Relaxed structures from a DFT study of the Hf vacancy on Hf/Si-terminated C49 HfSi2(001)

They can include metastable forms and reference structures, such as a clean host or a free molecule. Learned potentials proposed many of the starting structures, and made any amorphous part.

A slab (48 Hf and 96 Si atoms), relaxed in r2SCAN with the first 72 atoms held:
144
Lattice="14.6242 0 0 7.3121 14.5896 0 0 0 24" pbc="T T F"
Si 1.828 0.776 6.5
Si 5.484 0.776 6.5
Si 9.14 0.776 6.5
Si 12.796 0.776 6.5
Si 3.656 3.651 6.5
Si 7.312 3.651 6.5
Si 10.968 3.651 6.5
Si 14.624 3.651 6.5
Hf 5.484 5.752 6.5
Hf 9.14 5.752 6.5
Hf 12.796 5.752 6.5
Hf 16.452 5.752 6.5
Si 7.312 8.07 6.5
Si 10.968 8.07 6.5
Si 14.624 8.07 6.5
Si 18.28 8.07 6.5
Si 9.14 10.946 6.5
Si 12.796 10.946 6.5
Si 16.452 10.946 6.5
Si 20.108 10.946 6.5
Hf 7.312 13.047 6.5
Hf 10.968 13.047 6.5
Hf 14.624 13.047 6.5
Hf 18.28 13.047 6.5
Hf 3.656 1.543 8.321
Hf 7.312 1.543 8.321
Hf 10.968 1.543 8.321
Hf 14.624 1.543 8.321
Si 1.828 3.644 8.321
Si 5.484 3.644 8.321
Si 9.14 3.644 8.321
Si 12.796 3.644 8.321
Si 3.656 6.519 8.321
Si 7.312 6.519 8.321
Si 10.968 6.519 8.321
Si 14.624 6.519 8.321
Hf 5.484 8.838 8.321
Hf 9.14 8.838 8.321
Hf 12.796 8.838 8.321
Hf 16.452 8.838 8.321
Si 7.312 10.939 8.321
Si 10.968 10.939 8.321
Si 14.624 10.939 8.321
Si 18.28 10.939 8.321
Si 9.14 13.814 8.321
Si 12.796 13.814 8.321
Si 16.452 13.814 8.321
Si 20.108 13.814 8.321
Si 1.828 0.776 10.141
Si 5.484 0.776 10.141
Si 9.14 0.776 10.141
Si 12.796 0.776 10.141
Si 3.656 3.651 10.141
Si 7.312 3.651 10.141
Si 10.968 3.651 10.141
Si 14.624 3.651 10.141
Hf 5.484 5.752 10.141
Hf 9.14 5.752 10.141
Hf 12.796 5.752 10.141
Hf 16.452 5.752 10.141
Si 7.312 8.07 10.141
Si 10.968 8.07 10.141
Si 14.624 8.07 10.141
Si 18.28 8.07 10.141
Si 9.14 10.946 10.141
Si 12.796 10.946 10.141
Si 16.452 10.946 10.141
Si 20.108 10.946 10.141
Hf 7.312 13.047 10.141
Hf 10.968 13.047 10.141
Hf 14.624 13.047 10.141
Hf 18.28 13.047 10.141
Hf 3.656 1.533 11.966
Hf 7.312 1.533 11.966
Hf 10.968 1.533 11.966
Hf 14.624 1.533 11.966
Si 5.484 3.659 11.963
Si 9.14 3.659 11.963
Si 12.796 3.659 11.963
Si 16.452 3.659 11.963
Si 3.656 6.518 11.983
Si 7.312 6.518 11.983
Si 10.968 6.518 11.983
Si 14.624 6.518 11.983
Hf 5.484 8.828 11.966
Hf 9.14 8.828 11.966
Hf 12.796 8.828 11.966
Hf 16.452 8.828 11.966
Si 7.312 10.954 11.963
Si 10.968 10.954 11.963
Si 14.624 10.954 11.963
Si 18.28 10.954 11.963
Si 9.14 13.813 11.983
Si 12.796 13.813 11.983
Si 16.452 13.813 11.983
Si 20.108 13.813 11.983
Si 1.828 0.762 13.783
Si 5.484 0.762 13.783
Si 9.14 0.762 13.783
Si 12.796 0.762 13.783
Si 7.312 8.057 13.783
Si 10.968 8.057 13.783
Si 14.624 8.057 13.783
Si 18.28 8.057 13.783
Si 3.656 3.654 13.857
Si 7.312 3.654 13.857
Si 10.968 3.654 13.857
Si 14.624 3.654 13.857
Hf 5.484 5.807 13.87
Hf 9.14 5.807 13.87
Hf 12.796 5.807 13.87
Hf 16.452 5.807 13.87
Si 9.14 10.949 13.857
Si 12.796 10.949 13.857
Si 16.452 10.949 13.857
Si 20.108 10.949 13.857
Hf 7.312 13.102 13.87
Hf 10.968 13.102 13.87
Hf 14.624 13.102 13.87
Hf 18.28 13.102 13.87
Hf 3.656 1.515 15.522
Hf 7.312 1.515 15.522
Hf 10.968 1.515 15.522
Hf 14.624 1.515 15.522
Si 1.828 3.604 15.532
Si 5.484 3.604 15.532
Si 9.14 3.604 15.532
Si 12.796 3.604 15.532
Hf 5.484 8.81 15.522
Hf 9.14 8.81 15.522
Hf 12.796 8.81 15.522
Hf 16.452 8.81 15.522
Si 7.312 10.899 15.532
Si 10.968 10.899 15.532
Si 14.624 10.899 15.532
Si 18.28 10.899 15.532
Si 3.656 6.772 15.755
Si 7.312 6.772 15.755
Si 10.968 6.772 15.755
Si 14.624 6.772 15.755
Si 9.14 14.067 15.755
Si 12.796 14.067 15.755
Si 16.452 14.067 15.755
Si 20.108 14.067 15.755

A slab (47 Hf and 96 Si atoms), relaxed in r2SCAN with the first 72 atoms held:
143
Lattice="14.6242 0 0 7.3121 14.5896 0 0 0 24" pbc="T T F"
Si 1.828 0.776 6.5
Si 5.484 0.776 6.5
Si 9.14 0.776 6.5
Si 12.796 0.776 6.5
Si 3.656 3.651 6.5
Si 7.312 3.651 6.5
Si 10.968 3.651 6.5
Si 14.624 3.651 6.5
Hf 5.484 5.752 6.5
Hf 9.14 5.752 6.5
Hf 12.796 5.752 6.5
Hf 16.452 5.752 6.5
Si 7.312 8.07 6.5
Si 10.968 8.07 6.5
Si 14.624 8.07 6.5
Si 18.28 8.07 6.5
Si 9.14 10.946 6.5
Si 12.796 10.946 6.5
Si 16.452 10.946 6.5
Si 20.108 10.946 6.5
Hf 7.312 13.047 6.5
Hf 10.968 13.047 6.5
Hf 14.624 13.047 6.5
Hf 18.28 13.047 6.5
Hf 3.656 1.543 8.321
Hf 7.312 1.543 8.321
Hf 10.968 1.543 8.321
Hf 14.624 1.543 8.321
Si 1.828 3.644 8.321
Si 5.484 3.644 8.321
Si 9.14 3.644 8.321
Si 12.796 3.644 8.321
Si 3.656 6.519 8.321
Si 7.312 6.519 8.321
Si 10.968 6.519 8.321
Si 14.624 6.519 8.321
Hf 5.484 8.838 8.321
Hf 9.14 8.838 8.321
Hf 12.796 8.838 8.321
Hf 16.452 8.838 8.321
Si 7.312 10.939 8.321
Si 10.968 10.939 8.321
Si 14.624 10.939 8.321
Si 18.28 10.939 8.321
Si 9.14 13.814 8.321
Si 12.796 13.814 8.321
Si 16.452 13.814 8.321
Si 20.108 13.814 8.321
Si 1.828 0.776 10.141
Si 5.484 0.776 10.141
Si 9.14 0.776 10.141
Si 12.796 0.776 10.141
Si 3.656 3.651 10.141
Si 7.312 3.651 10.141
Si 10.968 3.651 10.141
Si 14.624 3.651 10.141
Hf 5.484 5.752 10.141
Hf 9.14 5.752 10.141
Hf 12.796 5.752 10.141
Hf 16.452 5.752 10.141
Si 7.312 8.07 10.141
Si 10.968 8.07 10.141
Si 14.624 8.07 10.141
Si 18.28 8.07 10.141
Si 9.14 10.946 10.141
Si 12.796 10.946 10.141
Si 16.452 10.946 10.141
Si 20.108 10.946 10.141
Hf 7.312 13.047 10.141
Hf 10.968 13.047 10.141
Hf 14.624 13.047 10.141
Hf 18.28 13.047 10.141
Hf 3.683 1.532 11.998
Hf 7.295 1.519 11.975
Hf 10.965 1.542 11.972
Hf 14.623 1.546 11.957
Si 5.531 3.658 12.03
Si 9.098 3.664 12.003
Si 12.804 3.681 11.954
Si 16.447 3.676 11.95
Si 3.654 6.522 11.987
Si 7.313 6.504 11.967
Si 10.971 6.524 11.988
Si 14.622 6.519 11.974
Hf 5.482 8.824 11.971
Hf 9.14 8.823 11.969
Hf 12.801 8.821 11.973
Hf 16.448 8.822 11.974
Si 10.967 10.945 11.962
Si 7.313 10.955 11.963
Si 14.629 10.96 11.972
Si 18.283 10.951 11.97
Si 9.133 13.786 11.961
Si 16.454 13.799 11.974
Si 20.11 13.79 11.968
Si 12.797 13.852 12.007
Si 3.637 3.673 13.618
Si 10.985 3.661 13.63
Si 1.816 0.724 13.742
Si 12.806 0.733 13.749
Si 14.623 3.679 13.727
Si 9.192 0.755 13.77
Si 7.331 3.705 13.775
Hf 5.49 5.825 13.841
Hf 9.135 5.819 13.84
Si 7.311 8.046 13.764
Si 14.621 8.042 13.781
Si 10.969 8.06 13.798
Si 18.279 8.053 13.8
Si 20.099 10.956 13.848
Hf 10.943 13.068 13.818
Hf 14.655 13.11 13.844
Hf 18.281 13.084 13.838
Hf 12.794 5.808 13.877
Hf 16.446 5.817 13.869
Si 9.137 10.951 13.853
Si 12.81 10.97 13.892
Si 16.449 10.961 13.886
Hf 7.313 13.102 13.904
Si 5.414 0.559 14.036
Si 7.248 1.644 14.99
Hf 14.63 1.525 15.476
Hf 11.095 1.613 15.49
Hf 3.47 1.687 15.466
Hf 5.503 8.837 15.508
Hf 9.116 8.833 15.509
Hf 12.816 8.816 15.526
Hf 16.431 8.815 15.527
Si 7.309 10.914 15.533
Si 10.969 10.895 15.533
Si 18.278 10.902 15.543
Si 13.047 3.659 15.627
Si 16.18 3.675 15.633
Si 14.625 10.932 15.551
Si 9.227 14.093 15.742
Si 20.053 14.083 15.74
Si 3.849 4.436 15.836
Si 10.78 4.427 15.848
Si 14.622 6.744 15.769
Si 7.31 6.797 15.759
Si 10.934 6.832 15.847
Si 3.687 6.831 15.853
Si 16.171 14.565 15.935

A slab (47 Hf and 96 Si atoms), relaxed in r2SCAN with the first 72 atoms held:
143
Lattice="14.6242 0 0 7.3121 14.5896 0 0 0 24" pbc="T T F"
Si 1.828 0.776 6.5
Si 5.484 0.776 6.5
Si 9.14 0.776 6.5
Si 12.796 0.776 6.5
Si 3.656 3.651 6.5
Si 7.312 3.651 6.5
Si 10.968 3.651 6.5
Si 14.624 3.651 6.5
Hf 5.484 5.752 6.5
Hf 9.14 5.752 6.5
Hf 12.796 5.752 6.5
Hf 16.452 5.752 6.5
Si 7.312 8.07 6.5
Si 10.968 8.07 6.5
Si 14.624 8.07 6.5
Si 18.28 8.07 6.5
Si 9.14 10.946 6.5
Si 12.796 10.946 6.5
Si 16.452 10.946 6.5
Si 20.108 10.946 6.5
Hf 7.312 13.047 6.5
Hf 10.968 13.047 6.5
Hf 14.624 13.047 6.5
Hf 18.28 13.047 6.5
Hf 3.656 1.543 8.321
Hf 7.312 1.543 8.321
Hf 10.968 1.543 8.321
Hf 14.624 1.543 8.321
Si 1.828 3.644 8.321
Si 5.484 3.644 8.321
Si 9.14 3.644 8.321
Si 12.796 3.644 8.321
Si 3.656 6.519 8.321
Si 7.312 6.519 8.321
Si 10.968 6.519 8.321
Si 14.624 6.519 8.321
Hf 5.484 8.838 8.321
Hf 9.14 8.838 8.321
Hf 12.796 8.838 8.321
Hf 16.452 8.838 8.321
Si 7.312 10.939 8.321
Si 10.968 10.939 8.321
Si 14.624 10.939 8.321
Si 18.28 10.939 8.321
Si 9.14 13.814 8.321
Si 12.796 13.814 8.321
Si 16.452 13.814 8.321
Si 20.108 13.814 8.321
Si 1.828 0.776 10.141
Si 5.484 0.776 10.141
Si 9.14 0.776 10.141
Si 12.796 0.776 10.141
Si 3.656 3.651 10.141
Si 7.312 3.651 10.141
Si 10.968 3.651 10.141
Si 14.624 3.651 10.141
Hf 5.484 5.752 10.141
Hf 9.14 5.752 10.141
Hf 12.796 5.752 10.141
Hf 16.452 5.752 10.141
Si 7.312 8.07 10.141
Si 10.968 8.07 10.141
Si 14.624 8.07 10.141
Si 18.28 8.07 10.141
Si 9.14 10.946 10.141
Si 12.796 10.946 10.141
Si 16.452 10.946 10.141
Si 20.108 10.946 10.141
Hf 7.312 13.047 10.141
Hf 10.968 13.047 10.141
Hf 14.624 13.047 10.141
Hf 18.28 13.047 10.141
Hf 7.312 1.549 11.929
Hf 3.682 1.518 11.989
Hf 10.942 1.518 11.989
Hf 14.624 1.542 11.964
Si 5.507 3.667 11.986
Si 9.117 3.667 11.986
Si 12.798 3.663 11.964
Si 16.451 3.663 11.964
Si 3.656 6.507 11.99
Si 7.312 6.476 11.966
Si 10.969 6.507 11.99
Si 14.624 6.51 11.977
Hf 5.484 8.817 11.969
Hf 9.14 8.817 11.969
Hf 12.801 8.819 11.977
Hf 16.448 8.819 11.977
Si 7.312 10.947 11.956
Si 10.974 10.954 11.969
Si 14.624 10.969 11.982
Si 18.275 10.954 11.969
Si 9.144 13.784 11.966
Si 20.105 13.784 11.966
Si 12.805 13.867 12.021
Si 16.444 13.867 12.021
Si 3.646 3.622 13.654
Si 7.312 3.609 13.675
Si 10.978 3.622 13.654
Si 14.624 3.664 13.749
Si 1.825 0.723 13.757
Si 12.799 0.723 13.757
Hf 5.509 5.782 13.848
Hf 9.115 5.782 13.848
Si 7.312 8.029 13.761
Si 10.962 8.036 13.798
Si 14.624 8.024 13.786
Si 18.286 8.036 13.798
Si 9.152 10.955 13.841
Si 20.096 10.955 13.841
Hf 10.973 13.104 13.847
Hf 18.275 13.104 13.847
Si 5.617 0.857 13.895
Si 9.007 0.857 13.895
Hf 12.791 5.787 13.883
Hf 16.457 5.787 13.883
Si 12.802 10.965 13.886
Si 16.447 10.965 13.886
Hf 7.312 13.102 13.883
Hf 14.624 13.137 13.915
Hf 3.583 1.523 15.504
Hf 11.041 1.523 15.504
Hf 14.624 1.495 15.491
Hf 5.507 8.832 15.501
Hf 9.117 8.832 15.501
Hf 12.808 8.803 15.521
Hf 16.44 8.803 15.521
Si 7.312 10.906 15.515
Si 10.966 10.898 15.535
Si 18.282 10.898 15.535
Si 12.997 3.605 15.617
Si 16.252 3.605 15.618
Si 14.624 10.885 15.55
Si 9.172 14.048 15.731
Si 20.076 14.048 15.731
Si 14.624 6.734 15.776
Si 7.312 6.792 15.761
Si 12.826 14.25 15.833
Si 16.422 14.25 15.833
Si 3.87 4.411 15.869
Si 10.754 4.411 15.869
Si 3.703 6.814 15.852
Si 10.921 6.814 15.852

A slab (47 Hf and 96 Si atoms), relaxed in r2SCAN with the first 72 atoms held:
143
Lattice="14.6242 0 0 7.3121 14.5896 0 0 0 24" pbc="T T F"
Si 1.828 0.776 6.5
Si 5.484 0.776 6.5
Si 9.14 0.776 6.5
Si 12.796 0.776 6.5
Si 3.656 3.651 6.5
Si 7.312 3.651 6.5
Si 10.968 3.651 6.5
Si 14.624 3.651 6.5
Hf 5.484 5.752 6.5
Hf 9.14 5.752 6.5
Hf 12.796 5.752 6.5
Hf 16.452 5.752 6.5
Si 7.312 8.07 6.5
Si 10.968 8.07 6.5
Si 14.624 8.07 6.5
Si 18.28 8.07 6.5
Si 9.14 10.946 6.5
Si 12.796 10.946 6.5
Si 16.452 10.946 6.5
Si 20.108 10.946 6.5
Hf 7.312 13.047 6.5
Hf 10.968 13.047 6.5
Hf 14.624 13.047 6.5
Hf 18.28 13.047 6.5
Hf 3.656 1.543 8.321
Hf 7.312 1.543 8.321
Hf 10.968 1.543 8.321
Hf 14.624 1.543 8.321
Si 1.828 3.644 8.321
Si 5.484 3.644 8.321
Si 9.14 3.644 8.321
Si 12.796 3.644 8.321
Si 3.656 6.519 8.321
Si 7.312 6.519 8.321
Si 10.968 6.519 8.321
Si 14.624 6.519 8.321
Hf 5.484 8.838 8.321
Hf 9.14 8.838 8.321
Hf 12.796 8.838 8.321
Hf 16.452 8.838 8.321
Si 7.312 10.939 8.321
Si 10.968 10.939 8.321
Si 14.624 10.939 8.321
Si 18.28 10.939 8.321
Si 9.14 13.814 8.321
Si 12.796 13.814 8.321
Si 16.452 13.814 8.321
Si 20.108 13.814 8.321
Si 1.828 0.776 10.141
Si 5.484 0.776 10.141
Si 9.14 0.776 10.141
Si 12.796 0.776 10.141
Si 3.656 3.651 10.141
Si 7.312 3.651 10.141
Si 10.968 3.651 10.141
Si 14.624 3.651 10.141
Hf 5.484 5.752 10.141
Hf 9.14 5.752 10.141
Hf 12.796 5.752 10.141
Hf 16.452 5.752 10.141
Si 7.312 8.07 10.141
Si 10.968 8.07 10.141
Si 14.624 8.07 10.141
Si 18.28 8.07 10.141
Si 9.14 10.946 10.141
Si 12.796 10.946 10.141
Si 16.452 10.946 10.141
Si 20.108 10.946 10.141
Hf 7.312 13.047 10.141
Hf 10.968 13.047 10.141
Hf 14.624 13.047 10.141
Hf 18.28 13.047 10.141
Si 12.787 3.664 11.947
Hf 3.663 1.534 11.985
Hf 7.333 1.523 11.989
Hf 10.948 1.532 11.976
Hf 14.622 1.539 11.96
Si 5.503 3.665 11.973
Si 9.127 3.655 11.995
Si 16.43 3.675 11.963
Si 3.648 6.519 11.988
Si 7.319 6.52 11.977
Si 10.967 6.522 11.984
Si 14.626 6.522 11.979
Hf 5.482 8.822 11.969
Hf 9.139 8.827 11.968
Hf 12.797 8.828 11.967
Hf 16.448 8.823 11.968
Si 18.282 10.944 11.962
Si 7.308 10.954 11.966
Si 10.961 10.952 11.966
Si 14.619 10.954 11.972
Si 9.133 13.804 11.968
Si 12.793 13.804 11.98
Si 16.448 13.818 11.979
Si 20.116 13.795 11.966
Si 3.645 3.663 13.624
Si 12.797 0.743 13.749
Si 1.816 0.747 13.758
Si 5.465 0.744 13.791
Si 7.32 3.749 13.786
Si 10.993 3.654 13.799
Si 14.601 3.664 13.78
Hf 5.48 5.82 13.832
Si 7.306 8.057 13.777
Si 10.966 8.058 13.784
Si 14.629 8.056 13.781
Si 18.27 8.056 13.8
Si 5.488 10.949 13.848
Hf 10.95 13.072 13.83
Hf 14.598 13.092 13.835
Hf 18.303 13.073 13.816
Si 9.202 0.55 13.925
Hf 9.136 5.803 13.894
Hf 12.801 5.817 13.856
Hf 16.441 5.802 13.886
Si 9.147 10.948 13.85
Si 12.794 10.961 13.887
Si 16.434 10.967 13.892
Hf 7.323 13.098 13.895
Si 7.537 1.753 15.031
Hf 14.604 1.504 15.49
Hf 3.551 1.617 15.487
Hf 11.051 1.59 15.48
Si 12.825 3.639 15.511
Hf 5.494 8.833 15.512
Hf 9.136 8.813 15.519
Hf 12.8 8.803 15.524
Hf 16.43 8.82 15.532
Si 7.316 10.9 15.53
Si 10.961 10.906 15.542
Si 18.277 10.895 15.528
Si 9.323 3.682 15.61
Si 14.617 10.933 15.554
Si 16.178 3.643 15.66
Si 9.204 14.09 15.744
Si 20.032 14.057 15.732
Si 3.818 4.417 15.845
Si 3.682 6.824 15.843
Si 7.289 6.79 15.761
Si 10.965 6.781 15.764
Si 14.624 6.76 15.759
Si 5.908 0.177 15.988

A slab (47 Hf and 96 Si atoms), relaxed in r2SCAN with the first 72 atoms held:
143
Lattice="14.6242 0 0 7.3121 14.5896 0 0 0 24" pbc="T T F"
Si 1.828 0.776 6.5
Si 5.484 0.776 6.5
Si 9.14 0.776 6.5
Si 12.796 0.776 6.5
Si 3.656 3.651 6.5
Si 7.312 3.651 6.5
Si 10.968 3.651 6.5
Si 14.624 3.651 6.5
Hf 5.484 5.752 6.5
Hf 9.14 5.752 6.5
Hf 12.796 5.752 6.5
Hf 16.452 5.752 6.5
Si 7.312 8.07 6.5
Si 10.968 8.07 6.5
Si 14.624 8.07 6.5
Si 18.28 8.07 6.5
Si 9.14 10.946 6.5
Si 12.796 10.946 6.5
Si 16.452 10.946 6.5
Si 20.108 10.946 6.5
Hf 7.312 13.047 6.5
Hf 10.968 13.047 6.5
Hf 14.624 13.047 6.5
Hf 18.28 13.047 6.5
Hf 3.656 1.543 8.321
Hf 7.312 1.543 8.321
Hf 10.968 1.543 8.321
Hf 14.624 1.543 8.321
Si 1.828 3.644 8.321
Si 5.484 3.644 8.321
Si 9.14 3.644 8.321
Si 12.796 3.644 8.321
Si 3.656 6.519 8.321
Si 7.312 6.519 8.321
Si 10.968 6.519 8.321
Si 14.624 6.519 8.321
Hf 5.484 8.838 8.321
Hf 9.14 8.838 8.321
Hf 12.796 8.838 8.321
Hf 16.452 8.838 8.321
Si 7.312 10.939 8.321
Si 10.968 10.939 8.321
Si 14.624 10.939 8.321
Si 18.28 10.939 8.321
Si 9.14 13.814 8.321
Si 12.796 13.814 8.321
Si 16.452 13.814 8.321
Si 20.108 13.814 8.321
Si 1.828 0.776 10.141
Si 5.484 0.776 10.141
Si 9.14 0.776 10.141
Si 12.796 0.776 10.141
Si 3.656 3.651 10.141
Si 7.312 3.651 10.141
Si 10.968 3.651 10.141
Si 14.624 3.651 10.141
Hf 5.484 5.752 10.141
Hf 9.14 5.752 10.141
Hf 12.796 5.752 10.141
Hf 16.452 5.752 10.141
Si 7.312 8.07 10.141
Si 10.968 8.07 10.141
Si 14.624 8.07 10.141
Si 18.28 8.07 10.141
Si 9.14 10.946 10.141
Si 12.796 10.946 10.141
Si 16.452 10.946 10.141
Si 20.108 10.946 10.141
Hf 7.312 13.047 10.141
Hf 10.968 13.047 10.141
Hf 14.624 13.047 10.141
Hf 18.28 13.047 10.141
Hf 7.305 1.534 11.913
Hf 3.679 1.517 11.991
Hf 10.948 1.524 11.972
Hf 14.621 1.535 11.966
Si 5.511 3.66 11.986
Si 9.122 3.661 11.978
Si 12.79 3.651 11.953
Si 16.442 3.662 11.972
Si 3.655 6.504 11.992
Si 7.322 6.491 11.975
Si 10.967 6.513 11.985
Si 14.626 6.514 11.981
Hf 5.482 8.822 11.968
Hf 9.14 8.824 11.967
Hf 12.801 8.829 11.972
Hf 16.45 8.819 11.972
Si 7.309 10.95 11.96
Si 10.969 10.959 11.965
Si 14.628 10.968 11.977
Si 18.274 10.957 11.969
Si 9.143 13.792 11.969
Si 20.106 13.798 11.974
Si 12.799 13.867 12.016
Si 16.444 13.884 12.023
Si 3.656 3.627 13.645
Si 1.819 0.738 13.766
Si 12.777 0.745 13.773
Si 7.383 3.573 13.785
Si 10.985 3.639 13.828
Si 14.595 3.654 13.798
Hf 5.502 5.786 13.835
Si 7.307 8.038 13.772
Si 10.963 8.046 13.782
Si 14.63 8.042 13.786
Si 18.281 8.036 13.801
Si 9.151 10.952 13.849
Si 20.1 10.954 13.838
Hf 18.277 13.109 13.845
Si 5.612 0.856 13.888
Si 8.968 0.902 13.902
Hf 9.128 5.78 13.888
Hf 12.794 5.802 13.865
Hf 16.45 5.784 13.891
Si 12.794 10.97 13.888
Si 16.446 10.963 13.873
Hf 7.324 13.103 13.87
Hf 10.971 13.108 13.851
Hf 14.62 13.142 13.906
Hf 3.59 1.525 15.507
Hf 10.96 1.481 15.535
Hf 14.599 1.488 15.508
Si 9.223 3.553 15.501
Si 12.808 3.609 15.527
Hf 5.502 8.83 15.504
Hf 9.132 8.811 15.511
Hf 12.793 8.798 15.519
Hf 16.442 8.813 15.526
Si 7.313 10.902 15.515
Si 10.963 10.912 15.537
Si 14.623 10.892 15.541
Si 18.278 10.905 15.531
Si 16.239 3.597 15.642
Si 20.079 14.029 15.737
Si 9.156 14.062 15.738
Si 3.7 6.814 15.847
Si 7.3 6.774 15.756
Si 10.956 6.77 15.761
Si 14.623 6.755 15.769
Si 16.375 14.166 15.795
Si 12.824 14.252 15.833
Si 3.855 4.406 15.859

A slab (47 Hf and 96 Si atoms), relaxed in r2SCAN with the first 72 atoms held:
143
Lattice="14.6242 0 0 7.3121 14.5896 0 0 0 24" pbc="T T F"
Si 1.828 0.776 6.5
Si 5.484 0.776 6.5
Si 9.14 0.776 6.5
Si 12.796 0.776 6.5
Si 3.656 3.651 6.5
Si 7.312 3.651 6.5
Si 10.968 3.651 6.5
Si 14.624 3.651 6.5
Hf 5.484 5.752 6.5
Hf 9.14 5.752 6.5
Hf 12.796 5.752 6.5
Hf 16.452 5.752 6.5
Si 7.312 8.07 6.5
Si 10.968 8.07 6.5
Si 14.624 8.07 6.5
Si 18.28 8.07 6.5
Si 9.14 10.946 6.5
Si 12.796 10.946 6.5
Si 16.452 10.946 6.5
Si 20.108 10.946 6.5
Hf 7.312 13.047 6.5
Hf 10.968 13.047 6.5
Hf 14.624 13.047 6.5
Hf 18.28 13.047 6.5
Hf 3.656 1.543 8.321
Hf 7.312 1.543 8.321
Hf 10.968 1.543 8.321
Hf 14.624 1.543 8.321
Si 1.828 3.644 8.321
Si 5.484 3.644 8.321
Si 9.14 3.644 8.321
Si 12.796 3.644 8.321
Si 3.656 6.519 8.321
Si 7.312 6.519 8.321
Si 10.968 6.519 8.321
Si 14.624 6.519 8.321
Hf 5.484 8.838 8.321
Hf 9.14 8.838 8.321
Hf 12.796 8.838 8.321
Hf 16.452 8.838 8.321
Si 7.312 10.939 8.321
Si 10.968 10.939 8.321
Si 14.624 10.939 8.321
Si 18.28 10.939 8.321
Si 9.14 13.814 8.321
Si 12.796 13.814 8.321
Si 16.452 13.814 8.321
Si 20.108 13.814 8.321
Si 1.828 0.776 10.141
Si 5.484 0.776 10.141
Si 9.14 0.776 10.141
Si 12.796 0.776 10.141
Si 3.656 3.651 10.141
Si 7.312 3.651 10.141
Si 10.968 3.651 10.141
Si 14.624 3.651 10.141
Hf 5.484 5.752 10.141
Hf 9.14 5.752 10.141
Hf 12.796 5.752 10.141
Hf 16.452 5.752 10.141
Si 7.312 8.07 10.141
Si 10.968 8.07 10.141
Si 14.624 8.07 10.141
Si 18.28 8.07 10.141
Si 9.14 10.946 10.141
Si 12.796 10.946 10.141
Si 16.452 10.946 10.141
Si 20.108 10.946 10.141
Hf 7.312 13.047 10.141
Hf 10.968 13.047 10.141
Hf 14.624 13.047 10.141
Hf 18.28 13.047 10.141
Hf 3.66 1.536 11.927
Hf 7.288 1.516 11.986
Hf 10.973 1.528 11.959
Hf 14.654 1.528 11.991
Si 9.097 3.647 11.999
Si 5.506 3.667 11.996
Si 12.772 3.659 11.955
Si 16.458 3.669 11.983
Si 3.678 6.487 11.967
Si 7.319 6.51 11.977
Si 10.953 6.525 11.983
Si 14.608 6.502 11.963
Hf 5.489 8.827 11.96
Hf 9.142 8.831 11.966
Hf 12.793 8.82 11.97
Hf 16.447 8.816 11.963
Si 18.279 10.944 11.963
Si 7.316 10.96 11.967
Si 10.971 10.965 11.978
Si 14.622 10.951 11.969
Si 16.452 13.785 11.973
Si 20.117 13.794 11.973
Si 9.15 13.871 12.02
Si 12.786 13.864 12.018
Si 3.682 3.599 13.668
Si 9.155 0.74 13.76
Si 12.806 0.743 13.765
Si 10.936 3.642 13.821
Si 14.584 3.65 13.751
Hf 5.492 5.798 13.838
Hf 12.754 5.799 13.844
Hf 16.456 5.814 13.777
Si 7.307 8.047 13.771
Si 14.634 7.971 13.808
Si 18.282 8.03 13.773
Si 10.962 8.062 13.784
Si 5.499 10.947 13.847
Si 16.446 10.927 13.847
Si 5.346 0.845 13.889
Si 1.963 0.854 13.895
Si 7.292 3.621 13.877
Hf 9.129 5.791 13.883
Si 12.794 10.944 13.891
Si 9.146 10.964 13.887
Hf 7.325 13.104 13.852
Hf 10.963 13.112 13.904
Hf 14.616 13.097 13.856
Hf 18.289 13.085 13.88
Hf 7.383 1.41 15.505
Hf 10.979 1.495 15.495
Hf 14.581 1.547 15.53
Si 9.135 3.573 15.524
Si 12.734 3.623 15.503
Hf 5.486 8.81 15.505
Hf 9.131 8.797 15.525
Hf 12.811 8.762 15.524
Hf 16.453 8.797 15.509
Si 7.313 10.909 15.534
Si 14.626 10.888 15.533
Si 18.287 10.87 15.517
Si 10.977 10.874 15.55
Si 10.961 6.76 15.75
Si 16.457 14.019 15.724
Si 20.15 14.065 15.739
Si 3.386 4.417 15.829
Si 14.703 6.657 15.827
Si 3.659 6.773 15.805
Si 7.292 6.779 15.753
Si 12.7 14.217 15.822
Si 9.197 14.253 15.844
Si 15.578 4.237 15.9
